Relaxed structures from a DFT study of CH3CH2CH2CH adsorbed on Si-terminated TiSi(210) (axes b < c < a)

They can include metastable forms and reference structures, such as a clean host or a free molecule. Learned potentials proposed many of the starting structures, and made any amorphous part.

A slab (C4H8Si32Ti32), relaxed in rev-vdW-DF2 with the first 36 atoms held:
76
Lattice="10.9641 0 0 -4.5495 8.8918 0 0 0 25" pbc="T T F"
Si -0.157 1.901 6
Si 4.657 3.206 6
Si -2.432 6.347 6
Si 2.382 7.652 6
Ti 2.087 3.151 6.142
Ti 6.984 4.295 6.142
Ti -0.188 7.597 6.142
Ti 4.709 8.741 6.142
Ti 1.447 0.019 6.636
Ti 6.344 1.162 6.636
Ti -0.828 4.465 6.636
Ti 4.069 5.608 6.636
Si 3.774 1.107 6.778
Si 8.588 2.413 6.778
Si 1.499 5.553 6.778
Si 6.313 6.859 6.778
Si 8.401 0.67 8.426
Si 2.251 1.975 8.426
Si 6.126 5.116 8.426
Si -0.024 6.421 8.426
Ti -0.319 1.92 8.568
Ti 4.578 3.064 8.568
Ti -2.594 6.366 8.568
Ti 2.303 7.51 8.568
Ti 7.73 3.234 9.062
Ti 1.663 4.377 9.062
Ti 5.455 7.68 9.062
Ti -0.612 8.823 9.062
Si 6.182 1.181 9.204
Si -0.907 4.322 9.204
Si 3.907 5.627 9.204
Si -3.182 8.768 9.204
Si -0.155 0.744 10.852
Si 3.72 3.885 10.852
Si -2.43 5.19 10.852
Si 1.445 8.331 10.852
Ti 8.235 0.708 11.03
Ti 2.174 1.819 11.031
Ti 5.954 5.14 11.036
Ti -0.105 6.271 11.045
Ti 5.326 1.998 11.514
Ti -0.76 3.136 11.522
Ti 3.043 6.438 11.504
Ti -3.024 7.581 11.506
Si 7.617 3.142 11.646
Si 1.512 4.344 11.625
Si 5.345 7.585 11.608
Si -0.758 8.792 11.624
Ti -2.528 5.117 13.345
Ti -0.299 0.663 13.39
Ti 3.601 3.909 13.352
Si 3.857 8.316 13.417
Ti 1.298 8.354 13.353
Si 1.317 2.742 13.476
Si 6.173 3.917 13.533
Si -0.989 7.187 13.531
Ti 2.93 0.842 13.76
Ti 7.918 1.893 13.826
Ti 0.695 5.326 13.763
Ti 5.588 6.351 13.751
Si 5.228 1.83 14.177
Si 2.982 6.27 14.199
Si -3.243 7.671 14.181
Si -0.901 3.379 14.27
C 9.661 1.759 15.159
H -0.427 1.126 15.468
H 7.515 1.857 15.786
C 8.58 1.726 16.217
H 4.024 8.464 16.363
H 8.632 2.609 16.878
C 8.532 0.438 17.044
H 6.374 0.341 17.302
H 9.445 0.398 17.663
C 7.286 0.351 17.92
H 2.741 8.325 18.524
H 7.217 1.208 18.608

A slab (C4H8Si32Ti32), relaxed in rev-vdW-DF2 with the first 36 atoms held:
76
Lattice="10.9641 0 0 -4.5495 8.8918 0 0 0 25" pbc="T T F"
Si -0.157 1.901 6
Si 4.657 3.206 6
Si -2.432 6.347 6
Si 2.382 7.652 6
Ti 2.087 3.151 6.142
Ti 6.984 4.295 6.142
Ti -0.188 7.597 6.142
Ti 4.709 8.741 6.142
Ti 1.447 0.019 6.636
Ti 6.344 1.162 6.636
Ti -0.828 4.465 6.636
Ti 4.069 5.608 6.636
Si 3.774 1.107 6.778
Si 8.588 2.413 6.778
Si 1.499 5.553 6.778
Si 6.313 6.859 6.778
Si 8.401 0.67 8.426
Si 2.251 1.975 8.426
Si 6.126 5.116 8.426
Si -0.024 6.421 8.426
Ti -0.319 1.92 8.568
Ti 4.578 3.064 8.568
Ti -2.594 6.366 8.568
Ti 2.303 7.51 8.568
Ti 7.73 3.234 9.062
Ti 1.663 4.377 9.062
Ti 5.455 7.68 9.062
Ti -0.612 8.823 9.062
Si 6.182 1.181 9.204
Si -0.907 4.322 9.204
Si 3.907 5.627 9.204
Si -3.182 8.768 9.204
Si -0.155 0.744 10.852
Si 3.72 3.885 10.852
Si -2.43 5.19 10.852
Si 1.445 8.331 10.852
Ti 8.229 0.694 11.036
Ti 2.17 1.825 11.045
Ti 5.96 5.154 11.03
Ti -0.101 6.265 11.031
Ti 5.318 1.992 11.504
Ti -0.749 3.135 11.506
Ti 3.052 6.444 11.514
Ti -3.034 7.582 11.522
Si 7.62 3.139 11.608
Si 1.516 4.346 11.624
Si 5.342 7.588 11.646
Si -0.763 8.79 11.625
Ti -0.253 0.671 13.345
Ti 3.573 3.908 13.353
Si 6.133 3.87 13.417
Ti -2.574 5.109 13.39
Ti 1.327 8.355 13.352
Si 1.286 2.741 13.531
Si -0.957 7.188 13.476
Si 3.899 8.363 13.534
Ti 2.97 0.88 13.763
Ti 7.863 1.905 13.751
Ti 0.656 5.288 13.76
Ti 5.643 6.338 13.826
Si 5.257 1.824 14.199
Si -0.968 3.225 14.181
Si 2.954 6.276 14.177
Si -3.175 7.825 14.27
C 7.388 6.205 15.159
H -2.698 5.573 15.467
H 5.242 6.294 15.789
C 6.308 6.168 16.218
H 6.311 4.014 16.366
H 6.358 7.052 16.879
C 6.269 4.881 17.047
H 4.113 4.777 17.317
H 7.186 4.845 17.661
C 5.028 4.79 17.93
H 5.039 3.872 18.534
H 4.96 5.647 18.617

A slab (C4H8Si32Ti32), relaxed in rev-vdW-DF2 with the first 36 atoms held:
76
Lattice="10.9641 0 0 -4.5495 8.8918 0 0 0 25" pbc="T T F"
Si -0.157 1.901 6
Si 4.657 3.206 6
Si -2.432 6.347 6
Si 2.382 7.652 6
Ti 2.087 3.151 6.142
Ti 6.984 4.295 6.142
Ti -0.188 7.597 6.142
Ti 4.709 8.741 6.142
Ti 1.447 0.019 6.636
Ti 6.344 1.162 6.636
Ti -0.828 4.465 6.636
Ti 4.069 5.608 6.636
Si 3.774 1.107 6.778
Si 8.588 2.413 6.778
Si 1.499 5.553 6.778
Si 6.313 6.859 6.778
Si 8.401 0.67 8.426
Si 2.251 1.975 8.426
Si 6.126 5.116 8.426
Si -0.024 6.421 8.426
Ti -0.319 1.92 8.568
Ti 4.578 3.064 8.568
Ti -2.594 6.366 8.568
Ti 2.303 7.51 8.568
Ti 7.73 3.234 9.062
Ti 1.663 4.377 9.062
Ti 5.455 7.68 9.062
Ti -0.612 8.823 9.062
Si 6.182 1.181 9.204
Si -0.907 4.322 9.204
Si 3.907 5.627 9.204
Si -3.182 8.768 9.204
Si -0.155 0.744 10.852
Si 3.72 3.885 10.852
Si -2.43 5.19 10.852
Si 1.445 8.331 10.852
Ti 8.229 0.695 11.036
Ti 2.17 1.825 11.045
Ti 5.96 5.153 11.03
Ti -0.101 6.265 11.031
Ti 5.318 1.992 11.507
Ti -0.749 3.135 11.506
Ti 3.051 6.444 11.513
Ti -3.035 7.582 11.521
Si 7.62 3.139 11.61
Si 1.516 4.346 11.624
Si 5.341 7.589 11.643
Si -0.763 8.789 11.626
Ti -0.253 0.671 13.345
Ti 3.573 3.909 13.353
Si 6.134 3.87 13.425
Ti -2.572 5.109 13.387
Ti 1.328 8.356 13.352
Si 1.286 2.741 13.53
Si -0.956 7.188 13.477
Si 3.9 8.363 13.535
Ti 2.97 0.88 13.763
Ti 7.864 1.905 13.754
Ti 0.656 5.287 13.76
Ti 5.643 6.338 13.818
Si 5.258 1.824 14.204
Si -0.967 3.224 14.182
Si 2.951 6.277 14.174
Si -3.174 7.823 14.268
C 7.385 6.2 15.154
H -2.703 5.565 15.461
H 5.233 6.286 15.767
C 6.297 6.161 16.2
H 6.243 5.152 16.646
H 6.454 8.223 16.813
C 6.356 7.235 17.296
H 4.21 7.401 17.62
H 7.278 7.079 17.882
C 5.127 7.211 18.2
H 5.014 6.235 18.695
H 5.195 7.98 18.983

A slab (C4H8Si32Ti32), relaxed in rev-vdW-DF2 with the first 36 atoms held:
76
Lattice="10.9641 0 0 -4.5495 8.8918 0 0 0 25" pbc="T T F"
Si -0.157 1.901 6
Si 4.657 3.206 6
Si -2.432 6.347 6
Si 2.382 7.652 6
Ti 2.087 3.151 6.142
Ti 6.984 4.295 6.142
Ti -0.188 7.597 6.142
Ti 4.709 8.741 6.142
Ti 1.447 0.019 6.636
Ti 6.344 1.162 6.636
Ti -0.828 4.465 6.636
Ti 4.069 5.608 6.636
Si 3.774 1.107 6.778
Si 8.588 2.413 6.778
Si 1.499 5.553 6.778
Si 6.313 6.859 6.778
Si 8.401 0.67 8.426
Si 2.251 1.975 8.426
Si 6.126 5.116 8.426
Si -0.024 6.421 8.426
Ti -0.319 1.92 8.568
Ti 4.578 3.064 8.568
Ti -2.594 6.366 8.568
Ti 2.303 7.51 8.568
Ti 7.73 3.234 9.062
Ti 1.663 4.377 9.062
Ti 5.455 7.68 9.062
Ti -0.612 8.823 9.062
Si 6.182 1.181 9.204
Si -0.907 4.322 9.204
Si 3.907 5.627 9.204
Si -3.182 8.768 9.204
Si -0.155 0.744 10.852
Si 3.72 3.885 10.852
Si -2.43 5.19 10.852
Si 1.445 8.331 10.852
Ti 8.229 0.695 11.036
Ti 2.17 1.825 11.046
Ti 5.96 5.153 11.031
Ti -0.101 6.265 11.032
Ti 5.318 1.992 11.506
Ti -0.749 3.135 11.506
Ti 3.051 6.444 11.514
Ti -3.035 7.582 11.521
Si 7.62 3.139 11.61
Si 1.516 4.346 11.624
Si 5.342 7.588 11.644
Si -0.763 8.79 11.626
Ti -0.253 0.67 13.345
Ti 3.573 3.909 13.353
Si 6.134 3.869 13.424
Ti -2.57 5.108 13.385
Ti 1.327 8.356 13.352
Si 1.286 2.74 13.53
Si -0.956 7.188 13.477
Si 3.899 8.364 13.534
Ti 2.97 0.879 13.764
Ti 7.863 1.905 13.754
Ti 0.656 5.287 13.76
Ti 5.641 6.338 13.822
Si 5.258 1.824 14.204
Si -0.967 3.224 14.182
Si 2.952 6.278 14.177
Si -3.175 7.82 14.264
C 7.387 6.188 15.143
H -2.695 5.557 15.442
H 5.253 6.3 15.795
C 6.317 6.149 16.208
H 6.265 5.134 16.642
H 6.402 8.206 16.856
C 6.439 7.204 17.319
H -2.354 7.178 17.488
H 5.558 7.127 17.979
C -3.241 7.044 18.126
H 7.784 6.043 18.582
H -3.188 7.786 18.936

A slab (C4H8Si32Ti32), relaxed in rev-vdW-DF2 with the first 36 atoms held:
76
Lattice="10.9641 0 0 -4.5495 8.8918 0 0 0 25" pbc="T T F"
Si -0.157 1.901 6
Si 4.657 3.206 6
Si -2.432 6.347 6
Si 2.382 7.652 6
Ti 2.087 3.151 6.142
Ti 6.984 4.295 6.142
Ti -0.188 7.597 6.142
Ti 4.709 8.741 6.142
Ti 1.447 0.019 6.636
Ti 6.344 1.162 6.636
Ti -0.828 4.465 6.636
Ti 4.069 5.608 6.636
Si 3.774 1.107 6.778
Si 8.588 2.413 6.778
Si 1.499 5.553 6.778
Si 6.313 6.859 6.778
Si 8.401 0.67 8.426
Si 2.251 1.975 8.426
Si 6.126 5.116 8.426
Si -0.024 6.421 8.426
Ti -0.319 1.92 8.568
Ti 4.578 3.064 8.568
Ti -2.594 6.366 8.568
Ti 2.303 7.51 8.568
Ti 7.73 3.234 9.062
Ti 1.663 4.377 9.062
Ti 5.455 7.68 9.062
Ti -0.612 8.823 9.062
Si 6.182 1.181 9.204
Si -0.907 4.322 9.204
Si 3.907 5.627 9.204
Si -3.182 8.768 9.204
Si -0.155 0.744 10.852
Si 3.72 3.885 10.852
Si -2.43 5.19 10.852
Si 1.445 8.331 10.852
Ti 8.231 0.696 11.044
Ti 2.172 1.817 11.034
Ti 5.956 5.144 11.033
Ti -0.115 6.263 11.041
Ti 5.326 1.998 11.506
Ti -0.74 3.153 11.512
Ti 3.039 6.445 11.516
Ti -3.027 7.586 11.489
Si 7.632 3.133 11.636
Si 1.524 4.352 11.612
Si 5.339 7.579 11.616
Si -0.757 8.799 11.608
Ti -0.176 0.57 13.347
Si 1.355 2.695 13.444
Ti 3.604 3.913 13.353
Ti 1.322 8.375 13.352
Si 6.189 3.913 13.483
Ti -2.394 5.037 13.452
Si -0.961 7.216 13.462
Si 3.91 8.352 13.539
Ti 5.575 6.343 13.747
Ti 2.935 0.811 13.767
Ti 7.824 1.874 13.791
Ti 0.612 5.25 13.757
Si 5.211 1.837 14.172
Si -0.891 2.968 14.177
Si 2.943 6.263 14.191
Si -3.194 7.603 14.162
C -0.885 4.556 15.205
H 7.965 4.947 15.613
H 0.078 4.891 15.695
H 8.571 1.929 16.102
C -2.021 4.835 16.165
H 6.985 2.776 16.36
H -1.859 5.824 16.626
C 7.957 2.525 16.815
C 8.695 3.783 17.269
H 7.754 1.846 17.657
H -1.3 3.516 17.724
H 8.097 4.265 18.06
